Relaxed structures: R-3m TlBiS2(10-11) on Fd-3m Si(100)

4 cells of TlBiS2(10-11) on 8 of Si(100), with [01-1-1] along [011]; the film is strained by +0.2% and −3.6% in the plane and +1.0% along its normal. The learned potential PET-MAD placed the film on the substrate, for up to three pairs of terminations. DFT then relaxed up to 6 Å on each side of the interface, with the rest of the substrate held and the rest of the film rigid, and the same atoms of each slab alone.

The interface (28 Bi, 16 H, 56 S, 136 Si and 28 Tl atoms), relaxed in r2SCAN+rVV10:
264
Lattice="-7.6806 0 0 -3.8403 -15.3612 0 0 0 64" pbc="T T F"
H -9.598 -13.702 7.597
H -5.758 -13.702 7.597
H -9.598 -9.861 7.597
H -5.758 -9.861 7.597
H -5.758 -6.021 7.597
H -1.918 -6.021 7.597
H -5.758 -2.181 7.597
H -1.918 -2.181 7.597
H -9.606 -11.671 8.747
H -5.766 -11.671 8.747
H -9.606 -7.83 8.747
H -5.766 -7.83 8.747
H -5.766 -3.99 8.747
H -1.926 -3.99 8.747
H -5.766 -0.15 8.747
H -1.926 -0.15 8.747
Si -9.601 -13.138 8.971
Si -5.761 -13.138 8.971
Si -9.601 -9.298 8.971
Si -5.761 -9.298 8.971
Si -5.761 -5.457 8.971
Si -1.92 -5.457 8.971
Si -5.761 -1.617 8.971
Si -1.92 -1.617 8.971
Si -7.682 -13.466 10.262
Si -3.842 -13.466 10.262
Si -7.682 -9.625 10.262
Si -3.842 -9.625 10.262
Si -7.682 -5.785 10.262
Si -3.842 -5.785 10.262
Si -7.682 -1.945 10.262
Si -3.842 -1.945 10.262
Si -7.68 -11.543 11.619
Si -3.84 -11.543 11.619
Si -7.68 -7.703 11.619
Si -3.84 -7.703 11.619
Si -7.68 -3.863 11.619
Si -3.84 -3.863 11.619
Si -7.68 -0.022 11.619
Si -3.84 -0.022 11.619
Si -9.601 -15.359 12.975
Si -5.761 -15.359 12.975
Si -9.601 -11.519 12.975
Si -5.761 -11.519 12.975
Si -5.761 -7.679 12.975
Si -1.921 -7.679 12.975
Si -5.761 -3.838 12.975
Si -1.921 -3.838 12.975
Si -9.601 -13.441 14.329
Si -5.76 -13.441 14.329
Si -9.601 -9.601 14.329
Si -5.76 -9.601 14.329
Si -5.76 -5.76 14.329
Si -1.92 -5.76 14.329
Si -5.76 -1.92 14.329
Si -1.92 -1.92 14.329
Si -7.681 -13.441 15.687
Si -3.84 -13.441 15.687
Si -7.681 -9.601 15.687
Si -3.84 -9.601 15.687
Si -7.681 -5.76 15.687
Si -3.84 -5.76 15.687
Si -7.681 -1.92 15.687
Si -3.84 -1.92 15.687
Si -7.681 -11.521 17.045
Si -3.84 -11.521 17.045
Si -7.681 -7.681 17.045
Si -3.84 -7.681 17.045
Si -7.681 -3.84 17.045
Si -3.84 -3.84 17.045
Si -3.84 0 17.045
Si 0 0 17.045
Si -9.601 -11.521 18.402
Si -5.76 -11.521 18.402
Si -5.76 -7.681 18.402
Si -1.92 -7.681 18.402
Si -5.76 -3.84 18.402
Si -1.92 -3.84 18.402
Si -5.76 0 18.402
Si -1.92 0 18.402
Si -9.601 -13.441 19.76
Si -5.76 -13.441 19.76
Si -9.601 -9.601 19.76
Si -5.76 -9.601 19.76
Si -5.76 -5.76 19.76
Si -1.92 -5.76 19.76
Si -5.76 -1.92 19.76
Si -1.92 -1.92 19.76
Si -7.681 -13.441 21.118
Si -3.84 -13.441 21.118
Si -7.681 -9.601 21.118
Si -3.84 -9.601 21.118
Si -7.681 -5.76 21.118
Si -3.84 -5.76 21.118
Si -7.681 -1.92 21.118
Si -3.84 -1.92 21.118
Si -7.681 -11.521 22.476
Si -3.84 -11.521 22.476
Si -7.681 -7.681 22.476
Si -3.84 -7.681 22.476
Si -7.681 -3.84 22.476
Si -3.84 -3.84 22.476
Si -3.84 0 22.476
Si 0 0 22.476
Si -9.601 -11.521 23.833
Si -5.76 -11.521 23.833
Si -5.76 -7.681 23.833
Si -1.92 -7.681 23.833
Si -5.76 -3.84 23.833
Si -1.92 -3.84 23.833
Si -5.76 0 23.833
Si -1.92 0 23.833
Si -9.601 -13.441 25.191
Si -5.76 -13.441 25.191
Si -9.601 -9.601 25.191
Si -5.76 -9.601 25.191
Si -5.76 -5.76 25.191
Si -1.92 -5.76 25.191
Si -5.76 -1.92 25.191
Si -1.92 -1.92 25.191
Si -7.686 -13.439 26.494
Si -7.674 -9.624 26.502
Si -7.678 -5.655 26.53
Si -3.846 -2.033 26.548
Si -3.841 -13.423 26.618
Si -3.841 -9.621 26.633
Si -3.839 -5.818 26.562
Si -7.675 -1.871 26.56
Si -7.72 -7.643 27.718
Si -3.969 -0.039 27.736
Si -7.629 -11.546 27.868
Si -3.859 -15.351 27.989
Si -3.823 -7.689 28.007
Si -3.782 -3.958 27.977
Si -7.652 -3.738 27.962
Si -3.853 -11.536 28.076
Si -2.119 -0.008 29.107
Si -5.9 -7.678 29.154
Si -9.473 -7.554 29.246
Si -9.482 -11.537 29.286
Si -5.716 -3.86 29.341
Si -5.707 -0.034 29.32
Si -1.849 -3.878 29.384
Si -5.841 -11.604 29.45
Si -6.572 -9.554 30.44
Si -9.015 -9.524 30.425
Si -6.476 -5.813 30.473
Si -2.578 -1.892 30.493
Si -6.497 -13.615 30.636
Si -8.999 -13.462 30.586
Si -5.022 -1.946 30.587
Si -8.899 -5.766 30.718
Bi -0.889 -0.147 31.934
S -2.422 -9.343 32.252
S -5.235 -6.157 32.266
S -10.167 -13.309 32.376
S -5.606 -1.945 32.643
Bi -5.25 -8.736 32.667
Tl -2.958 -3.369 33.298
Tl -2.083 -6.644 33.387
Tl -7.935 -14.883 33.691
Tl -8.448 -11.215 33.656
S -1.261 -0.781 34.495
S -5.717 -12.311 34.611
S -7.109 -8.454 34.642
S -7.829 -4.583 34.715
Bi -5.801 -6.14 35.434
Bi -3.778 -13.816 35.492
Bi -6.642 -2.372 35.474
Bi -4.653 -10.022 35.602
S -10.131 -11.448 36.312
S -4.416 -3.75 36.273
S -9.09 -15.28 36.492
S -3.416 -7.61 36.462
Tl -7.46 -12.794 37.137
Tl -8.504 -8.915 37.219
Tl -1.778 -5.115 37.153
Tl -2.749 -1.347 37.169
S -4.713 -14.089 38.013
S -5.673 -10.248 38.013
S -6.633 -6.408 38.013
S -7.593 -2.568 38.013
Bi -3.499 -11.738 38.961
Bi -4.459 -7.898 38.961
Bi -5.419 -4.058 38.961
Bi -6.379 -0.217 38.961
S -9.007 -13.235 39.91
S -9.966 -9.395 39.91
S -3.246 -5.554 39.91
S -4.206 -1.714 39.91
Tl -6.344 -14.546 40.733
Tl -7.304 -10.706 40.733
Tl -8.264 -6.865 40.733
Tl -1.544 -3.025 40.733
S -4.647 -12.023 41.556
S -5.607 -8.183 41.556
S -6.567 -4.343 41.556
S -7.527 -0.502 41.556
Bi -10.154 -13.513 42.504
Bi -3.433 -9.672 42.504
Bi -4.393 -5.832 42.504
Bi -5.353 -1.992 42.504
S -7.98 -15.009 43.452
S -8.941 -11.169 43.452
S -2.22 -7.329 43.452
S -3.18 -3.489 43.452
Tl -6.278 -12.48 44.275
Tl -7.238 -8.64 44.275
Tl -8.198 -4.8 44.275
Tl -1.478 -0.959 44.275
S -3.621 -13.798 45.098
S -4.581 -9.957 45.098
S -5.541 -6.117 45.098
S -6.501 -2.277 45.098
Bi -9.128 -15.287 46.046
Bi -10.088 -11.447 46.046
Bi -3.367 -7.607 46.046
Bi -4.327 -3.767 46.046
S -7.915 -12.944 46.995
S -8.875 -9.103 46.995
S -2.154 -5.263 46.995
S -3.114 -1.423 46.995
Tl -5.252 -14.255 47.818
Tl -6.212 -10.415 47.818
Tl -7.172 -6.574 47.818
Tl -8.133 -2.734 47.818
S -3.555 -11.732 48.641
S -4.515 -7.892 48.641
S -5.475 -4.051 48.641
S -6.435 -0.211 48.641
Bi -9.062 -13.222 49.589
Bi -10.022 -9.381 49.589
Bi -3.301 -5.541 49.589
Bi -4.261 -1.701 49.589
S -6.888 -14.718 50.537
S -7.849 -10.878 50.537
S -8.809 -7.038 50.537
S -2.088 -3.197 50.537
Tl -6.113 -8.367 51.337
Tl -0.352 -0.686 51.337
Tl -5.075 -12.193 51.351
Tl -6.996 -4.513 51.351
S -10.159 -13.551 52.234
S -4.398 -5.87 52.234
S -3.423 -9.659 52.377
S -5.343 -1.978 52.377
Bi -7.847 -15.056 53.183
Bi -8.879 -11.084 53.167
Bi -2.087 -7.375 53.183
Bi -3.119 -3.404 53.167
S -7.574 -8.817 53.882
S -1.813 -1.136 53.882
S -6.604 -12.588 54.165
S -8.524 -4.907 54.165
Tl -3.798 -13.981 54.948
Tl -5.719 -6.301 54.948
Tl -5.002 -9.977 55.126
Tl -6.922 -2.296 55.126
S -8.766 -15.226 55.803
S -9.898 -11.494 55.753
S -3.006 -7.546 55.803
S -4.138 -3.813 55.753
Bi -7.929 -12.932 56.381
Bi -2.168 -5.251 56.381

The strained slab of R-3m TlBiS2(10-11) alone (28 Bi, 56 S and 28 Tl atoms), relaxed in r2SCAN+rVV10:
112
Lattice="-7.6806 0 0 -3.8403 -15.3612 0 0 0 38.4" pbc="T T F"
Bi -5.549 -8.216 7.112
Bi -7.471 -0.536 7.11
S -10.477 -13.587 7.673
S -4.716 -5.905 7.673
S -3.57 -9.652 7.752
S -5.491 -1.97 7.751
Tl -8.566 -11.165 8.502
Tl -2.806 -3.483 8.5
Tl -7.774 -14.806 8.56
Tl -2.014 -7.125 8.56
S -6.916 -8.576 9.302
S -1.155 -0.895 9.301
S -5.933 -12.319 9.563
S -7.853 -4.638 9.563
Bi -3.76 -13.763 10.286
Bi -4.637 -10.052 10.311
Bi -5.68 -6.082 10.286
Bi -6.557 -2.371 10.311
S -10.096 -11.489 11.092
S -4.336 -3.808 11.092
S -9.116 -15.286 11.26
S -3.356 -7.606 11.26
Tl -7.392 -12.779 12.138
Tl -8.424 -8.941 12.135
Tl -1.632 -5.099 12.138
Tl -2.663 -1.26 12.134
S -4.705 -14.111 12.936
S -5.665 -10.27 12.936
S -6.625 -6.43 12.936
S -7.585 -2.59 12.936
Bi -3.491 -11.76 13.884
Bi -4.451 -7.92 13.884
Bi -5.411 -4.079 13.884
Bi -6.371 -0.239 13.884
S -8.998 -13.257 14.833
S -9.959 -9.416 14.833
S -3.238 -5.576 14.833
S -4.198 -1.736 14.833
Tl -6.336 -14.568 15.656
Tl -7.296 -10.727 15.656
Tl -8.256 -6.887 15.656
Tl -1.536 -3.047 15.656
S -4.639 -12.045 16.479
S -5.599 -8.204 16.479
S -6.559 -4.364 16.479
S -7.519 -0.524 16.479
Bi -10.146 -13.534 17.427
Bi -3.425 -9.694 17.427
Bi -4.385 -5.854 17.427
Bi -5.345 -2.014 17.427
S -7.973 -15.031 18.375
S -8.932 -11.191 18.375
S -2.212 -7.35 18.375
S -3.172 -3.51 18.375
Tl -6.27 -12.502 19.199
Tl -7.23 -8.662 19.199
Tl -8.19 -4.821 19.199
Tl -1.47 -0.981 19.199
S -3.613 -13.819 20.021
S -4.573 -9.979 20.021
S -5.533 -6.139 20.021
S -6.493 -2.298 20.021
Bi -9.12 -15.309 20.97
Bi -10.08 -11.469 20.97
Bi -3.359 -7.628 20.97
Bi -4.319 -3.788 20.97
S -7.907 -12.965 21.918
S -8.867 -9.125 21.918
S -2.146 -5.285 21.918
S -3.106 -1.444 21.918
Tl -5.244 -14.277 22.741
Tl -6.204 -10.436 22.741
Tl -7.164 -6.596 22.741
Tl -8.124 -2.756 22.741
S -3.547 -11.754 23.564
S -4.507 -7.913 23.564
S -5.467 -4.073 23.564
S -6.427 -0.233 23.564
Bi -9.054 -13.243 24.512
Bi -10.014 -9.403 24.512
Bi -3.293 -5.563 24.512
Bi -4.253 -1.722 24.512
S -6.88 -14.74 25.461
S -7.841 -10.9 25.461
S -8.801 -7.059 25.461
S -2.08 -3.219 25.461
Tl -5.067 -12.215 26.275
Tl -6.105 -8.388 26.26
Tl -6.988 -4.535 26.275
Tl -0.344 -0.708 26.26
S -10.151 -13.572 27.158
S -4.39 -5.892 27.158
S -3.415 -9.68 27.3
S -5.335 -2 27.3
Bi -7.839 -15.078 28.106
Bi -8.871 -11.106 28.09
Bi -2.079 -7.397 28.106
Bi -3.111 -3.425 28.09
S -7.566 -8.839 28.805
S -1.805 -1.158 28.805
S -6.596 -12.61 29.089
S -8.517 -4.929 29.089
Tl -3.79 -14.003 29.872
Tl -5.711 -6.322 29.872
Tl -4.994 -9.998 30.049
Tl -6.914 -2.318 30.049
S -8.758 -15.248 30.726
S -9.89 -11.516 30.676
S -2.998 -7.567 30.726
S -4.13 -3.835 30.676
Bi -7.92 -12.953 31.305
Bi -2.16 -5.273 31.305

The interface (28 Bi, 16 H, 56 S, 136 Si and 28 Tl atoms), relaxed in r2SCAN+rVV10:
264
Lattice="-7.6806 0 0 -3.8403 -15.3612 0 0 0 64" pbc="T T F"
H -9.598 -13.702 7.596
H -5.758 -13.702 7.596
H -9.598 -9.861 7.596
H -5.758 -9.861 7.596
H -5.758 -6.021 7.596
H -1.918 -6.021 7.596
H -5.758 -2.181 7.596
H -1.918 -2.181 7.596
H -9.606 -11.671 8.746
H -5.766 -11.671 8.746
H -9.606 -7.83 8.746
H -5.766 -7.83 8.746
H -5.766 -3.99 8.746
H -1.926 -3.99 8.746
H -5.766 -0.15 8.746
H -1.926 -0.15 8.746
Si -9.601 -13.138 8.97
Si -5.761 -13.138 8.97
Si -9.601 -9.298 8.97
Si -5.761 -9.298 8.97
Si -5.761 -5.457 8.97
Si -1.92 -5.457 8.97
Si -5.761 -1.617 8.97
Si -1.92 -1.617 8.97
Si -7.682 -13.466 10.261
Si -3.842 -13.466 10.261
Si -7.682 -9.625 10.261
Si -3.842 -9.625 10.261
Si -7.682 -5.785 10.261
Si -3.842 -5.785 10.261
Si -7.682 -1.945 10.261
Si -3.842 -1.945 10.261
Si -7.68 -11.543 11.617
Si -3.84 -11.543 11.617
Si -7.68 -7.703 11.617
Si -3.84 -7.703 11.617
Si -7.68 -3.863 11.617
Si -3.84 -3.863 11.617
Si -7.68 -0.022 11.617
Si -3.84 -0.022 11.617
Si -9.601 -15.359 12.973
Si -5.761 -15.359 12.973
Si -9.601 -11.519 12.973
Si -5.761 -11.519 12.973
Si -5.761 -7.679 12.973
Si -1.921 -7.679 12.973
Si -5.761 -3.838 12.973
Si -1.921 -3.838 12.973
Si -9.601 -13.441 14.328
Si -5.76 -13.441 14.328
Si -9.601 -9.601 14.328
Si -5.76 -9.601 14.328
Si -5.76 -5.76 14.328
Si -1.92 -5.76 14.328
Si -5.76 -1.92 14.328
Si -1.92 -1.92 14.328
Si -7.681 -13.441 15.686
Si -3.84 -13.441 15.686
Si -7.681 -9.601 15.686
Si -3.84 -9.601 15.686
Si -7.681 -5.76 15.686
Si -3.84 -5.76 15.686
Si -7.681 -1.92 15.686
Si -3.84 -1.92 15.686
Si -7.681 -11.521 17.043
Si -3.84 -11.521 17.043
Si -7.681 -7.681 17.043
Si -3.84 -7.681 17.043
Si -7.681 -3.84 17.043
Si -3.84 -3.84 17.043
Si -3.84 0 17.043
Si 0 0 17.043
Si -9.601 -11.521 18.401
Si -5.76 -11.521 18.401
Si -5.76 -7.681 18.401
Si -1.92 -7.681 18.401
Si -5.76 -3.84 18.401
Si -1.92 -3.84 18.401
Si -5.76 0 18.401
Si -1.92 0 18.401
Si -9.601 -13.441 19.759
Si -5.76 -13.441 19.759
Si -9.601 -9.601 19.759
Si -5.76 -9.601 19.759
Si -5.76 -5.76 19.759
Si -1.92 -5.76 19.759
Si -5.76 -1.92 19.759
Si -1.92 -1.92 19.759
Si -7.681 -13.441 21.117
Si -3.84 -13.441 21.117
Si -7.681 -9.601 21.117
Si -3.84 -9.601 21.117
Si -7.681 -5.76 21.117
Si -3.84 -5.76 21.117
Si -7.681 -1.92 21.117
Si -3.84 -1.92 21.117
Si -7.681 -11.521 22.474
Si -3.84 -11.521 22.474
Si -7.681 -7.681 22.474
Si -3.84 -7.681 22.474
Si -7.681 -3.84 22.474
Si -3.84 -3.84 22.474
Si -3.84 0 22.474
Si 0 0 22.474
Si -9.601 -11.521 23.832
Si -5.76 -11.521 23.832
Si -5.76 -7.681 23.832
Si -1.92 -7.681 23.832
Si -5.76 -3.84 23.832
Si -1.92 -3.84 23.832
Si -5.76 0 23.832
Si -1.92 0 23.832
Si -9.601 -13.441 25.19
Si -5.76 -13.441 25.19
Si -9.601 -9.601 25.19
Si -5.76 -9.601 25.19
Si -5.76 -5.76 25.19
Si -1.92 -5.76 25.19
Si -5.76 -1.92 25.19
Si -1.92 -1.92 25.19
Si -7.678 -13.46 26.495
Si -7.675 -9.656 26.544
Si -7.66 -5.697 26.534
Si -7.681 -1.91 26.515
Si -3.859 -13.427 26.599
Si -3.847 -9.543 26.557
Si -3.856 -5.822 26.562
Si -3.829 -1.935 26.617
Si -7.58 -7.668 27.769
Si -7.647 -15.29 27.928
Si -7.738 -11.622 27.902
Si -3.961 -11.435 27.904
Si -3.805 -3.941 27.933
Si -7.667 -3.764 27.925
Si -7.674 -0.052 27.921
Si -3.846 -7.685 28.036
Si -9.707 -11.526 29.211
Si -9.428 -7.582 29.154
Si -9.586 -15.302 29.284
Si -5.873 -11.542 29.331
Si -1.884 -3.921 29.338
Si -5.737 -3.834 29.285
Si -1.89 -0.021 29.329
Si -5.846 -7.781 29.363
Si -8.979 -9.554 30.288
Si -4.95 -1.842 30.428
Si -10.33 -13.389 30.539
Si -6.234 -5.775 30.54
Si -2.548 -1.988 30.532
Si -5.148 -13.465 30.615
Si -8.739 -5.821 30.612
Si -6.575 -9.671 30.685
S -2.536 -9.116 32.044
Tl -7.541 -3.106 31.991
S -5.047 -5.497 32.308
S -9.546 -13.011 32.504
Tl -4.671 -11.077 32.455
S -5.314 -1.321 32.525
Bi -6.987 -14.239 32.803
Bi -2.063 -6.539 33.145
Bi -3.136 -2.792 33.283
Bi -8.367 -10.428 33.508
S -1.769 -0.758 34.244
S -7.673 -7.94 34.299
S -8.595 -4.372 34.36
S -6.421 -12.32 34.483
Tl -3.568 -13.555 35.012
Tl -5.84 -5.636 35.154
Tl -4.814 -9.355 35.345
Tl -6.727 -1.854 35.388
S -9.823 -10.858 35.759
S -4.114 -3.185 36.137
S -8.846 -14.773 36.151
S -3.192 -7.066 36.211
Bi -7.632 -12.492 37.048
Bi -8.66 -8.448 36.989
Bi -1.935 -4.695 37.018
Bi -2.903 -0.887 36.977
S -5.443 -13.882 37.933
S -6.403 -10.041 37.933
S -7.363 -6.201 37.933
S -0.642 -2.361 37.933
Tl -10.461 -15.193 38.756
Tl -3.74 -11.353 38.756
Tl -4.701 -7.512 38.756
Tl -5.661 -3.672 38.756
S -8.764 -12.67 39.579
S -9.724 -8.83 39.579
S -3.003 -4.989 39.579
S -3.963 -1.149 39.579
Bi -6.59 -14.16 40.527
Bi -7.55 -10.319 40.527
Bi -8.51 -6.479 40.527
Bi -1.789 -2.639 40.527
S -5.377 -11.816 41.475
S -6.337 -7.976 41.475
S -7.297 -4.135 41.475
S -0.576 -0.295 41.475
Tl -10.395 -13.127 42.298
Tl -3.675 -9.287 42.298
Tl -4.635 -5.447 42.298
Tl -5.595 -1.606 42.298
S -7.738 -14.444 43.121
S -8.698 -10.604 43.121
S -1.977 -6.764 43.121
S -2.937 -2.924 43.121
Bi -6.524 -12.094 44.069
Bi -7.484 -8.254 44.069
Bi -8.444 -4.413 44.069
Bi -1.724 -0.573 44.069
S -4.351 -13.591 45.018
S -5.311 -9.75 45.018
S -6.271 -5.91 45.018
S -7.231 -2.07 45.018
Tl -9.369 -14.902 45.841
Tl -10.329 -11.061 45.841
Tl -3.609 -7.221 45.841
Tl -4.569 -3.381 45.841
S -7.672 -12.379 46.664
S -8.632 -8.539 46.664
S -1.911 -4.698 46.664
S -2.871 -0.858 46.664
Bi -5.498 -13.868 47.612
Bi -6.458 -10.028 47.612
Bi -7.418 -6.188 47.612
Bi -0.697 -2.348 47.612
S -4.285 -11.525 48.56
S -5.245 -7.684 48.56
S -6.205 -3.844 48.56
S -7.165 -0.004 48.56
Tl -9.303 -12.836 49.384
Tl -2.583 -8.996 49.384
Tl -3.543 -5.155 49.384
Tl -4.503 -1.315 49.384
S -6.646 -14.153 50.207
S -7.606 -10.313 50.207
S -8.566 -6.473 50.207
S -1.845 -2.632 50.207
Bi -5.477 -11.818 51.236
Bi -6.467 -7.992 51.2
Bi -7.397 -4.138 51.236
Bi -0.707 -0.312 51.2
S -10.949 -13.312 52.177
S -4.221 -9.463 52.19
S -5.188 -5.632 52.177
S -6.141 -1.782 52.19
Tl -8.161 -14.555 52.967
Tl -9.095 -10.811 52.966
Tl -2.4 -6.874 52.967
Tl -3.334 -3.131 52.966
S -6.449 -12.138 53.751
S -7.49 -8.236 53.78
S -8.37 -4.458 53.751
S -1.73 -0.555 53.78
Bi -4.158 -13.522 54.619
Bi -6.078 -5.841 54.619
Bi -5.084 -9.695 54.661
Bi -7.004 -2.015 54.661
S -9.725 -15.111 55.5
S -3.019 -11.183 55.488
S -3.964 -7.431 55.5
S -4.94 -3.502 55.488
Tl -9.241 -8.788 56.4
Tl -3.48 -1.107 56.4

The strained slab of R-3m TlBiS2(10-11) alone (28 Bi, 56 S and 28 Tl atoms), relaxed in r2SCAN+rVV10:
112
Lattice="-7.6806 0 0 -3.8403 -15.3612 0 0 0 38.4" pbc="T T F"
Tl -4.786 -11.578 6.923
Tl -6.704 -3.897 6.927
S -10.075 -12.947 7.78
S -3.332 -9.175 7.786
S -4.313 -5.266 7.782
S -5.253 -1.492 7.787
Bi -8.948 -10.672 8.62
Bi -3.188 -2.991 8.62
Bi -7.941 -14.524 8.667
Bi -2.18 -6.846 8.667
S -6.543 -12.12 9.508
S -7.581 -8.24 9.522
S -8.464 -4.44 9.508
S -1.821 -0.558 9.522
Tl -3.948 -13.495 10.309
Tl -4.944 -9.557 10.305
Tl -5.868 -5.815 10.309
Tl -6.865 -1.876 10.305
S -8.839 -14.733 11.115
S -9.803 -10.903 11.106
S -3.079 -7.053 11.115
S -4.043 -3.222 11.106
Bi -7.558 -12.368 12.087
Bi -8.541 -8.544 12.055
Bi -1.798 -4.688 12.087
Bi -2.78 -0.864 12.055
S -5.446 -13.891 13.067
S -6.406 -10.051 13.067
S -7.366 -6.21 13.067
S -0.645 -2.37 13.067
Tl -10.464 -15.202 13.89
Tl -3.743 -11.362 13.89
Tl -4.704 -7.521 13.89
Tl -5.664 -3.681 13.89
S -8.767 -12.679 14.713
S -9.727 -8.839 14.713
S -3.006 -4.998 14.713
S -3.966 -1.158 14.713
Bi -6.593 -14.169 15.661
Bi -7.553 -10.329 15.661
Bi -8.513 -6.488 15.661
Bi -1.792 -2.648 15.661
S -5.38 -11.825 16.609
S -6.34 -7.985 16.609
S -7.3 -4.144 16.609
S -0.579 -0.304 16.609
Tl -10.398 -13.136 17.433
Tl -3.677 -9.296 17.433
Tl -4.638 -5.456 17.433
Tl -5.598 -1.615 17.433
S -7.741 -14.454 18.256
S -8.701 -10.613 18.256
S -1.98 -6.773 18.256
S -2.94 -2.933 18.256
Bi -6.527 -12.103 19.204
Bi -7.487 -8.263 19.204
Bi -8.447 -4.423 19.204
Bi -1.726 -0.582 19.204
S -4.354 -13.6 20.152
S -5.314 -9.759 20.152
S -6.274 -5.919 20.152
S -7.234 -2.079 20.152
Tl -9.372 -14.911 20.975
Tl -10.332 -11.071 20.975
Tl -3.611 -7.23 20.975
Tl -4.572 -3.39 20.975
S -7.675 -12.388 21.798
S -8.635 -8.548 21.798
S -1.914 -4.707 21.798
S -2.874 -0.867 21.798
Bi -5.501 -13.878 22.746
Bi -6.461 -10.037 22.746
Bi -7.421 -6.197 22.746
Bi -0.7 -2.357 22.746
S -4.288 -11.534 23.695
S -5.248 -7.694 23.695
S -6.208 -3.853 23.695
S -7.168 -0.013 23.695
Tl -9.306 -12.845 24.518
Tl -2.586 -9.005 24.518
Tl -3.546 -5.165 24.518
Tl -4.506 -1.324 24.518
S -6.649 -14.162 25.341
S -7.609 -10.322 25.341
S -8.569 -6.482 25.341
S -1.848 -2.642 25.341
Bi -6.47 -8.002 26.334
Bi -0.709 -0.321 26.334
Bi -5.48 -11.827 26.37
Bi -7.4 -4.147 26.37
S -10.952 -13.322 27.311
S -4.224 -9.472 27.324
S -5.191 -5.641 27.311
S -6.144 -1.792 27.324
Tl -8.164 -14.564 28.101
Tl -9.098 -10.821 28.1
Tl -2.403 -6.883 28.101
Tl -3.337 -3.14 28.1
S -6.452 -12.147 28.885
S -7.493 -8.245 28.914
S -8.373 -4.467 28.885
S -1.733 -0.565 28.914
Bi -4.161 -13.531 29.753
Bi -5.087 -9.704 29.795
Bi -6.081 -5.851 29.753
Bi -7.007 -2.024 29.795
S -9.728 -15.121 30.634
S -3.022 -11.192 30.622
S -3.967 -7.44 30.634
S -4.942 -3.511 30.622
Tl -9.243 -8.797 31.534
Tl -3.483 -1.116 31.534
